Relaxed surfaces of RbMo2Ta7N10 (P-6m2)

Miller indices refer to the conventional cell with roughly a = 3.0 Å, c = 29.8 Å. A slab's termination, or an adsorbate's site, needn't be the most stable one. Unless it was free, the lattice is the bulk crystal's, which may come from another functional.

A (0001) slab (4 Mo, 20 N, 2 Rb and 14 Ta atoms), relaxed in RPBE:
40
Lattice="2.9685 0 0 0 5.1415 0 0 0 45.9836" pbc="T T F"
Rb 0 5.126 8.111
N 0 1.717 10.202
N 1.484 4.283 10.199
Mo 1.484 0.864 11.388
Mo 0 3.421 11.376
N 0 1.716 12.838
N 1.484 4.284 12.835
Ta 1.484 0.857 14.256
Ta 0 3.429 14.254
N 0 1.715 15.722
N 1.484 4.285 15.721
Ta 1.484 0.858 17.17
Ta 0 3.429 17.17
N 0 1.715 18.628
N 1.484 4.285 18.628
Ta 1.484 0.858 20.081
Ta 0 3.429 20.081
N 0 1.715 21.537
N 1.484 4.286 21.537
Ta 1.484 0.858 22.992
Ta 0 3.429 22.992
N 0 1.715 24.446
N 1.484 4.286 24.446
Ta 1.484 0.858 25.903
Ta 0 3.429 25.903
N 0 1.715 27.356
N 1.484 4.286 27.356
Ta 1.484 0.858 28.814
Ta 0 3.429 28.813
N 0 1.715 30.262
N 1.484 4.286 30.261
Ta 1.484 0.858 31.73
Ta 0 3.428 31.727
N 0 1.714 33.149
N 1.484 4.287 33.146
Mo 1.484 0.85 34.608
Mo 0 3.435 34.596
N 0 1.712 35.785
N 1.484 4.288 35.782
Rb 1.484 2.555 37.873

A (0001) slab with H2O added as an adsorbate (2 H, 8 Mo, 40 N, 1 O, 4 Rb and 28 Ta atoms), relaxed in RPBE with the first 74 atoms held:
83
Lattice="2.9685 5.1415 0 -2.9685 5.1415 0 0 0 45.9836" pbc="T T F"
Rb 0 5.126 6.861
Rb 0 10.268 6.861
N -1.484 4.283 8.949
N 1.484 4.283 8.949
N 0 1.717 8.952
N 0 6.859 8.952
Mo 0 3.421 10.126
Mo -1.484 6.006 10.138
Mo 1.484 6.006 10.138
Mo 0 8.563 10.126
N 0 1.716 11.588
N -1.484 4.284 11.585
N 1.484 4.284 11.585
N 0 6.857 11.588
Ta 0 3.429 13.004
Ta -1.484 5.999 13.006
Ta 1.484 5.999 13.006
Ta 0 8.571 13.004
N 0 1.715 14.472
N -1.484 4.285 14.471
N 1.484 4.285 14.471
N 0 6.856 14.472
Ta 0 3.429 15.92
Ta -1.484 5.999 15.92
Ta 1.484 5.999 15.92
Ta 0 8.57 15.92
N 0 1.715 17.378
N -1.484 4.285 17.378
N 1.484 4.285 17.378
N 0 6.856 17.378
Ta 0 3.429 18.831
Ta -1.484 5.999 18.831
Ta 1.484 5.999 18.831
Ta 0 8.57 18.831
N 0 1.715 20.287
N -1.484 4.286 20.287
N 1.484 4.286 20.287
N 0 6.856 20.287
Ta 0 3.429 21.742
Ta -1.484 5.999 21.742
Ta 1.484 5.999 21.742
Ta 0 8.57 21.742
N 0 1.715 23.196
N -1.484 4.286 23.196
N 1.484 4.286 23.196
N 0 6.856 23.196
Ta 0 3.429 24.653
Ta -1.484 5.999 24.653
Ta 1.484 5.999 24.653
Ta 0 8.57 24.653
N 0 1.715 26.106
N -1.484 4.286 26.106
N 1.484 4.286 26.106
N 0 6.856 26.106
Ta 0 3.429 27.563
Ta -1.484 5.999 27.564
Ta 1.484 5.999 27.564
Ta 0 8.57 27.563
N 0 1.715 29.012
N -1.484 4.286 29.011
N 1.484 4.286 29.011
N 0 6.856 29.012
Ta 0 3.428 30.477
Ta -1.484 6 30.48
Ta 1.484 6 30.48
Ta 0 8.569 30.477
N 0 1.714 31.899
N -1.484 4.287 31.896
N 1.484 4.287 31.896
N 0 6.855 31.899
Mo 0 3.435 33.346
Mo 0 8.576 33.346
Mo -1.484 5.992 33.358
Mo 1.484 5.992 33.358
N 0 1.715 34.518
N 0 6.847 34.532
N -1.491 4.289 34.565
N 1.491 4.289 34.565
H -2.227 4.625 36.024
H 2.227 4.625 36.024
Rb -1.489 7.306 36.727
Rb 1.489 7.306 36.727
O 0 9.851 36.75

A (0001) slab (8 Mo, 40 N, 4 Rb and 28 Ta atoms), relaxed in RPBE with the first 74 atoms held:
80
Lattice="2.9685 5.1415 0 -2.9685 5.1415 0 0 0 45.9836" pbc="T T F"
Rb 0 5.126 6.861
Rb 0 10.268 6.861
N -1.484 4.283 8.949
N 1.484 4.283 8.949
N 0 1.717 8.952
N 0 6.859 8.952
Mo 0 3.421 10.126
Mo -1.484 6.006 10.138
Mo 1.484 6.006 10.138
Mo 0 8.563 10.126
N 0 1.716 11.588
N -1.484 4.284 11.585
N 1.484 4.284 11.585
N 0 6.857 11.588
Ta 0 3.429 13.004
Ta -1.484 5.999 13.006
Ta 1.484 5.999 13.006
Ta 0 8.571 13.004
N 0 1.715 14.472
N -1.484 4.285 14.471
N 1.484 4.285 14.471
N 0 6.856 14.472
Ta 0 3.429 15.92
Ta -1.484 5.999 15.92
Ta 1.484 5.999 15.92
Ta 0 8.57 15.92
N 0 1.715 17.378
N -1.484 4.285 17.378
N 1.484 4.285 17.378
N 0 6.856 17.378
Ta 0 3.429 18.831
Ta -1.484 5.999 18.831
Ta 1.484 5.999 18.831
Ta 0 8.57 18.831
N 0 1.715 20.287
N -1.484 4.286 20.287
N 1.484 4.286 20.287
N 0 6.856 20.287
Ta 0 3.429 21.742
Ta -1.484 5.999 21.742
Ta 1.484 5.999 21.742
Ta 0 8.57 21.742
N 0 1.715 23.196
N -1.484 4.286 23.196
N 1.484 4.286 23.196
N 0 6.856 23.196
Ta 0 3.429 24.653
Ta -1.484 5.999 24.653
Ta 1.484 5.999 24.653
Ta 0 8.57 24.653
N 0 1.715 26.106
N -1.484 4.286 26.106
N 1.484 4.286 26.106
N 0 6.856 26.106
Ta 0 3.429 27.563
Ta -1.484 5.999 27.564
Ta 1.484 5.999 27.564
Ta 0 8.57 27.563
N 0 1.715 29.012
N -1.484 4.286 29.011
N 1.484 4.286 29.011
N 0 6.856 29.012
Ta 0 3.428 30.477
Ta -1.484 6 30.48
Ta 1.484 6 30.48
Ta 0 8.569 30.477
N 0 1.714 31.899
N -1.484 4.287 31.896
N 1.484 4.287 31.896
N 0 6.855 31.899
Mo 0 3.435 33.346
Mo 0 8.576 33.346
Mo -1.484 5.992 33.358
Mo 1.484 5.992 33.358
N 0 1.711 34.534
N -1.484 4.288 34.533
N 1.484 4.288 34.533
N 0 6.852 34.534
Rb -1.484 7.687 36.619
Rb 1.484 7.687 36.619
